Relaxed structures: Pm-3m ScAl3(110) on P4/mbm Mo3B2(100)

3 cells of ScAl3(110) on 4 of Mo3B2(100), with [1-10] along [010]; the film is strained by +4.2% and +2.7% in the plane and −1.2% along its normal. The learned potential PET-MAD placed the film on the substrate, for up to three pairs of terminations. DFT then relaxed up to 6 Å on each side of the interface, with the rest of the substrate held and the rest of the film rigid, and the same atoms of each slab alone.

The interface (36 Al, 32 B, 48 Mo and 12 Sc atoms), relaxed in r2SCAN+rVV10:
128
Lattice="0 6.0104 0 -12.5685 0 0 0 0 35.84" pbc="T T F"
B -12.567 2.411 6.735
B -9.424 2.411 6.735
B -6.282 2.411 6.735
B -3.14 2.411 6.735
Mo -10.999 3.976 7.042
Mo -7.857 3.976 7.042
Mo -4.715 3.976 7.042
Mo -1.573 3.976 7.042
Mo -10.997 1.036 7.735
Mo -7.855 1.036 7.735
Mo -4.713 1.036 7.735
Mo -1.571 1.036 7.735
B -9.425 5.343 8.149
B -6.283 5.343 8.149
B -3.141 5.343 8.149
B 0.001 5.343 8.149
Mo -9.428 3.031 8.888
Mo -6.286 3.031 8.888
Mo -3.144 3.031 8.888
Mo -0.002 3.031 8.888
B -9.426 0.703 9.45
B -6.284 0.703 9.45
B -3.142 0.703 9.45
B 0 0.703 9.45
Mo -10.996 5.011 9.922
Mo -7.854 5.011 9.922
Mo -4.712 5.011 9.922
Mo -1.569 5.011 9.922
Mo -10.997 1.947 10.831
Mo -7.855 1.947 10.831
Mo -4.713 1.947 10.831
Mo -1.571 1.947 10.831
B -9.426 3.688 11.179
B -6.284 3.688 11.179
B -3.142 3.688 11.179
B 0 3.688 11.179
Mo -9.426 0 11.854
Mo -6.284 0 11.854
Mo -3.142 0 11.854
Mo 0 0 11.854
B -9.434 2.327 12.526
B -6.276 2.327 12.526
B -3.132 2.329 12.543
B -0.01 2.329 12.543
Mo -11.011 4.039 12.897
Mo -7.855 4.024 12.864
Mo -4.7 4.039 12.897
Mo -1.571 4.043 12.911
Mo -11.02 1.038 13.828
Mo -7.855 1.036 13.788
Mo -4.69 1.038 13.828
Mo -1.571 1.039 13.86
B -9.444 5.337 14.144
B -6.267 5.337 14.143
B -3.13 5.342 14.203
B -0.013 5.342 14.203
Mo -9.456 2.994 14.842
Mo -6.255 2.994 14.842
Mo -3.126 3.013 14.885
Mo -0.016 3.013 14.885
B -9.456 0.669 15.535
B -6.255 0.669 15.535
B -3.142 0.7 15.627
B 0 0.7 15.627
Mo -7.855 4.945 15.783
Mo -10.983 4.968 15.896
Mo -4.727 4.968 15.896
Mo -1.571 4.998 15.962
Mo -7.855 1.915 16.637
Mo -10.984 1.977 16.818
Mo -4.727 1.977 16.818
Mo -1.571 1.999 16.852
B -12.543 3.745 17.147
B -9.354 3.706 17.063
B -6.357 3.706 17.062
B -3.168 3.745 17.147
Mo -9.239 5.909 17.816
Mo -6.473 5.909 17.816
Mo -12.46 5.966 18.016
Mo -3.251 5.966 18.016
Al -10.805 4.059 18.677
Al -4.906 4.059 18.677
Al -1.572 4.061 18.762
Sc -7.855 3.399 19.051
Al -10.353 1.42 19.407
Al -5.359 1.42 19.407
Al -1.572 1.249 19.462
Al -7.856 0.138 20.237
Sc -12.233 2.826 20.743
Sc -3.479 2.826 20.744
Al -12.131 5.771 20.66
Al -3.582 5.771 20.66
Al -5.804 4.271 21.85
Al -9.909 4.271 21.85
Al -9.955 1.362 22.033
Al -5.759 1.361 22.032
Al -1.572 4.331 22.144
Al -1.572 1.255 22.182
Al -7.857 2.813 23.299
Sc -7.857 5.789 23.36
Al -12.018 2.767 23.514
Al -3.696 2.767 23.514
Sc -12.017 5.754 23.475
Sc -3.697 5.754 23.475
Al -9.952 1.26 24.917
Al -5.762 1.26 24.917
Al -1.573 1.26 24.917
Al -9.951 4.274 24.92
Al -5.762 4.274 24.92
Al -1.572 4.274 24.92
Sc -12.048 2.767 26.285
Sc -7.858 2.767 26.285
Sc -3.669 2.767 26.285
Al -12.048 5.773 26.336
Al -7.858 5.773 26.336
Al -3.669 5.773 26.336
Al -9.952 1.292 27.833
Al -5.762 1.292 27.833
Al -1.573 1.292 27.833
Al -9.951 4.25 27.833
Al -5.761 4.25 27.833
Al -1.572 4.25 27.833
Al -12.047 2.772 29.173
Al -7.858 2.772 29.173
Al -3.668 2.772 29.173
Sc -12.049 5.777 29.172
Sc -7.859 5.777 29.172
Sc -3.67 5.777 29.172

The strained slab of Pm-3m ScAl3(110) alone (36 Al and 12 Sc atoms), relaxed in r2SCAN+rVV10:
48
Lattice="0 6.0104 0 -12.5685 0 0 0 0 23.04" pbc="T T F"
Al -9.953 1.201 6.573
Al -5.763 1.201 6.574
Al -1.574 1.201 6.573
Al -9.953 4.351 6.574
Al -5.763 4.351 6.573
Al -1.574 4.351 6.573
Al -12.048 5.781 7.667
Al -7.859 5.781 7.665
Al -3.669 5.781 7.666
Sc -12.048 2.776 7.888
Sc -7.858 2.776 7.887
Sc -3.669 2.776 7.887
Al -9.953 1.267 9.312
Al -5.763 1.267 9.312
Al -1.574 1.267 9.312
Al -9.953 4.286 9.312
Al -5.763 4.285 9.313
Al -1.574 4.286 9.313
Al -12.047 2.777 10.737
Al -7.857 2.777 10.736
Al -3.668 2.777 10.736
Sc -12.047 5.782 10.733
Sc -7.858 5.782 10.733
Sc -3.668 5.782 10.733
Al -9.952 1.27 12.2
Al -5.763 1.27 12.2
Al -1.573 1.27 12.2
Al -9.952 4.284 12.203
Al -5.762 4.284 12.203
Al -1.573 4.284 12.203
Sc -12.048 2.777 13.569
Sc -7.859 2.777 13.569
Sc -3.669 2.777 13.569
Al -12.048 5.783 13.619
Al -7.859 5.783 13.619
Al -3.669 5.783 13.619
Al -9.952 1.302 15.116
Al -5.763 1.302 15.116
Al -1.573 1.302 15.116
Al -9.952 4.26 15.116
Al -5.762 4.26 15.116
Al -1.573 4.26 15.116
Al -12.048 2.782 16.456
Al -7.859 2.782 16.456
Al -3.669 2.782 16.456
Sc -12.05 5.787 16.456
Sc -7.86 5.787 16.456
Sc -3.671 5.787 16.456

The interface (36 Al, 32 B, 48 Mo and 12 Sc atoms), relaxed in r2SCAN+rVV10:
128
Lattice="0 6.0104 0 -12.5685 0 0 0 0 35.84" pbc="T T F"
B -12.567 2.411 6.686
B -9.424 2.411 6.686
B -6.282 2.411 6.686
B -3.14 2.411 6.686
Mo -10.999 3.976 6.993
Mo -7.857 3.976 6.993
Mo -4.715 3.976 6.993
Mo -1.573 3.976 6.993
Mo -10.997 1.036 7.686
Mo -7.855 1.036 7.686
Mo -4.713 1.036 7.686
Mo -1.571 1.036 7.686
B -9.425 5.343 8.1
B -6.283 5.343 8.1
B -3.141 5.343 8.1
B 0.001 5.343 8.1
Mo -9.428 3.031 8.839
Mo -6.286 3.031 8.839
Mo -3.144 3.031 8.839
Mo -0.002 3.031 8.839
B -9.426 0.703 9.401
B -6.284 0.703 9.401
B -3.142 0.703 9.401
B 0 0.703 9.401
Mo -10.996 5.011 9.873
Mo -7.854 5.011 9.873
Mo -4.712 5.011 9.873
Mo -1.569 5.011 9.873
Mo -10.997 1.947 10.782
Mo -7.855 1.947 10.782
Mo -4.713 1.947 10.782
Mo -1.571 1.947 10.782
B -9.426 3.688 11.13
B -6.284 3.688 11.13
B -3.142 3.688 11.13
B 0 3.688 11.13
Mo -9.426 0 11.805
Mo -6.284 0 11.805
Mo -3.142 0 11.805
Mo 0 0 11.805
B -9.432 2.33 12.474
B -6.278 2.33 12.474
B -3.136 2.328 12.495
B -0.006 2.328 12.495
Mo -11.009 4.032 12.845
Mo -7.855 4.035 12.828
Mo -4.702 4.032 12.845
Mo -1.571 4.033 12.855
Mo -7.855 1.046 13.745
Mo -11.009 1.038 13.774
Mo -4.701 1.038 13.773
Mo -1.571 1.032 13.798
B -9.441 5.348 14.099
B -6.269 5.348 14.099
B -3.135 5.332 14.144
B -0.007 5.332 14.144
Mo -9.423 3.013 14.788
Mo -6.287 3.013 14.788
Mo -3.134 3.001 14.852
Mo -0.007 3.001 14.852
B -9.436 0.708 15.494
B -6.275 0.708 15.494
B -3.142 0.677 15.536
B 0 0.677 15.536
Mo -7.855 4.999 15.788
Mo -1.571 4.937 15.896
Mo -10.987 4.968 15.858
Mo -4.723 4.968 15.858
Mo -10.972 1.942 16.734
Mo -4.739 1.942 16.733
Mo -7.855 2.01 16.693
Mo -1.571 1.896 16.777
B -9.39 3.759 16.96
B -6.321 3.759 16.959
B -12.52 3.709 17.121
B -3.19 3.708 17.121
Mo -9.236 5.969 17.777
Mo -6.473 5.971 17.778
Mo -12.513 5.918 17.854
Mo -3.197 5.916 17.853
Sc -10.563 3.944 19.024
Sc -5.151 3.943 19.024
Sc -1.57 3.916 19.087
Al -10.784 1.168 19.37
Al -4.921 1.169 19.369
Al -1.574 1.073 19.533
Al -7.854 1.804 19.589
Al -7.857 5.146 20.212
Al -12.245 5.505 20.768
Al -3.467 5.503 20.768
Al -12.161 2.63 21.001
Al -3.551 2.632 21.002
Sc -9.885 1.053 22.087
Sc -5.827 1.052 22.085
Al -9.95 4.08 22.078
Al -5.762 4.08 22.078
Al -1.571 4.117 22.25
Sc -1.572 1.084 22.366
Al -7.856 2.577 23.543
Al -7.856 5.549 23.53
Al -12.007 5.548 23.587
Al -3.705 5.548 23.587
Al -12.006 2.547 23.66
Al -3.706 2.547 23.66
Al -9.951 1.073 25.044
Al -5.761 1.073 25.044
Al -1.572 1.073 25.044
Sc -9.951 4.079 25.063
Sc -5.761 4.079 25.063
Sc -1.572 4.079 25.063
Al -12.043 2.571 26.473
Al -7.854 2.571 26.473
Al -3.664 2.571 26.473
Al -12.045 5.588 26.471
Al -7.855 5.588 26.471
Al -3.666 5.588 26.471
Sc -9.951 1.072 27.892
Sc -5.761 1.072 27.892
Sc -1.572 1.072 27.892
Al -9.954 4.078 28.11
Al -5.764 4.078 28.11
Al -1.575 4.078 28.11
Al -12.044 2.671 29.22
Al -7.854 2.671 29.22
Al -3.665 2.671 29.22
Al -12.043 5.483 29.223
Al -7.854 5.483 29.223
Al -3.664 5.483 29.223

The strained slab of Pm-3m ScAl3(110) alone (36 Al and 12 Sc atoms), relaxed in r2SCAN+rVV10:
48
Lattice="0 6.0104 0 -12.5685 0 0 0 0 23.04" pbc="T T F"
Al -9.95 1.091 6.569
Al -5.761 1.091 6.569
Al -1.571 1.091 6.569
Sc -9.95 4.096 6.579
Sc -5.761 4.096 6.579
Sc -1.571 4.096 6.579
Al -12.045 2.578 7.918
Al -7.855 2.578 7.918
Al -3.666 2.578 7.918
Al -12.045 5.615 7.918
Al -7.855 5.614 7.918
Al -3.666 5.615 7.918
Al -9.95 4.095 9.423
Al -5.761 4.095 9.423
Al -1.571 4.095 9.423
Sc -9.95 1.089 9.452
Sc -5.76 1.089 9.452
Sc -1.571 1.089 9.452
Al -12.044 2.618 10.806
Al -7.855 2.618 10.806
Al -3.665 2.618 10.806
Al -12.044 5.569 10.805
Al -7.855 5.569 10.805
Al -3.665 5.569 10.805
Al -9.95 1.087 12.279
Al -5.76 1.087 12.279
Al -1.571 1.087 12.279
Sc -9.95 4.093 12.298
Sc -5.76 4.093 12.298
Sc -1.571 4.093 12.298
Al -12.042 2.585 13.708
Al -7.853 2.585 13.708
Al -3.663 2.585 13.708
Al -12.044 5.602 13.706
Al -7.854 5.602 13.706
Al -3.665 5.602 13.706
Sc -9.95 1.086 15.127
Sc -5.76 1.086 15.127
Sc -1.571 1.086 15.127
Al -9.952 4.092 15.346
Al -5.763 4.092 15.346
Al -1.573 4.092 15.346
Al -12.043 2.685 16.455
Al -7.853 2.685 16.455
Al -3.664 2.685 16.455
Al -12.042 5.497 16.458
Al -7.853 5.497 16.458
Al -3.663 5.497 16.458

The interface (36 Al, 32 B, 48 Mo and 12 Sc atoms), relaxed in r2SCAN+rVV10:
128
Lattice="0 6.0104 0 -12.5685 0 0 0 0 35.84" pbc="T T F"
Mo -10.997 0.924 6.708
Mo -7.855 0.924 6.708
Mo -4.713 0.924 6.708
Mo -1.57 0.924 6.708
B -9.427 5.398 7.056
B -6.284 5.398 7.056
B -3.142 5.398 7.056
B 0 5.398 7.056
Mo -12.566 3.009 7.464
Mo -9.424 3.009 7.464
Mo -6.282 3.009 7.464
Mo -3.139 3.009 7.464
B -9.426 0.691 8.285
B -6.284 0.691 8.285
B -3.142 0.691 8.285
B 0 0.691 8.285
Mo -10.997 4.936 8.64
Mo -7.855 4.936 8.64
Mo -4.713 4.936 8.64
Mo -1.571 4.936 8.64
Mo -10.998 1.992 9.463
Mo -7.856 1.992 9.463
Mo -4.714 1.992 9.463
Mo -1.572 1.992 9.463
B -9.427 3.67 9.87
B -6.285 3.67 9.87
B -3.143 3.67 9.87
B -0.001 3.67 9.87
Mo -9.426 6.007 10.578
Mo -6.284 6.007 10.578
Mo -3.142 6.007 10.578
Mo 0 6.007 10.578
B -9.426 2.329 11.206
B -6.284 2.329 11.206
B -3.142 2.329 11.206
B 0 2.329 11.206
Mo -10.997 4.043 11.59
Mo -7.855 4.043 11.59
Mo -4.713 4.043 11.59
Mo -1.571 4.043 11.59
Mo -10.993 1.045 12.477
Mo -7.861 1.045 12.477
Mo -4.715 1.05 12.476
Mo -1.57 1.05 12.476
B -12.56 5.331 12.898
B -9.427 5.326 12.913
B -6.293 5.331 12.898
B -3.143 5.328 12.885
Mo -12.562 3.008 13.538
Mo -9.427 3.008 13.546
Mo -6.292 3.009 13.538
Mo -3.143 3.005 13.531
B -12.564 0.664 14.224
B -9.427 0.658 14.238
B -6.29 0.664 14.224
B -3.143 0.661 14.219
Mo -10.989 4.985 14.636
Mo -7.865 4.985 14.636
Mo -4.725 5.005 14.581
Mo -1.561 5.005 14.581
Mo -10.997 1.9 15.451
Mo -7.858 1.9 15.451
Mo -4.714 1.907 15.453
Mo -1.572 1.908 15.453
B -12.561 3.692 15.823
B -6.295 3.692 15.823
B -3.144 3.667 15.779
B -9.428 3.691 15.876
Mo -3.144 0.091 16.63
Mo -9.427 0.004 16.733
Mo -12.544 0.058 16.666
Mo -6.311 0.057 16.666
B -9.428 2.314 17.016
B -6.272 2.352 17.045
B -0.015 2.352 17.047
B -3.144 2.342 17.156
Mo -4.666 4.029 17.343
Mo -1.622 4.029 17.344
Mo -11.039 3.897 17.509
Mo -7.818 3.896 17.51
Sc -4.969 1.704 18.925
Sc -1.326 1.702 18.923
Al -6.017 5.075 19.25
Al -0.273 5.077 19.249
Sc -9.435 1.901 19.278
Al -9.431 5.045 19.393
Al -3.146 4.977 19.384
Al -11.459 3.43 20.659
Al -7.408 3.429 20.657
Al -11.501 0.635 20.835
Al -7.367 0.633 20.833
Al -3.149 0.945 21.042
Al -5.307 2.101 22.106
Al -0.993 2.101 22.107
Sc -5.217 5.094 22.078
Sc -1.083 5.094 22.077
Al -9.434 2.107 22.183
Sc -9.434 5.095 22.227
Al -3.15 3.513 23.492
Al -3.15 0.518 23.648
Al -11.558 0.594 23.572
Al -7.311 0.594 23.571
Al -11.541 3.588 23.555
Al -7.328 3.588 23.554
Sc -9.435 2.093 25.031
Sc -5.245 2.093 25.031
Sc -1.056 2.093 25.031
Al -9.435 5.098 25.013
Al -5.245 5.098 25.013
Al -1.056 5.098 25.013
Al -11.527 0.585 26.441
Al -7.338 0.585 26.441
Al -3.148 0.585 26.441
Al -11.529 3.602 26.44
Al -7.339 3.602 26.44
Al -3.15 3.602 26.44
Sc -9.435 5.096 27.861
Sc -5.245 5.096 27.861
Sc -1.056 5.096 27.861
Al -9.438 2.092 28.079
Al -5.248 2.092 28.079
Al -1.058 2.092 28.079
Al -11.528 0.685 29.188
Al -7.338 0.685 29.188
Al -3.149 0.685 29.188
Al -11.527 3.497 29.191
Al -7.338 3.497 29.191
Al -3.148 3.497 29.191
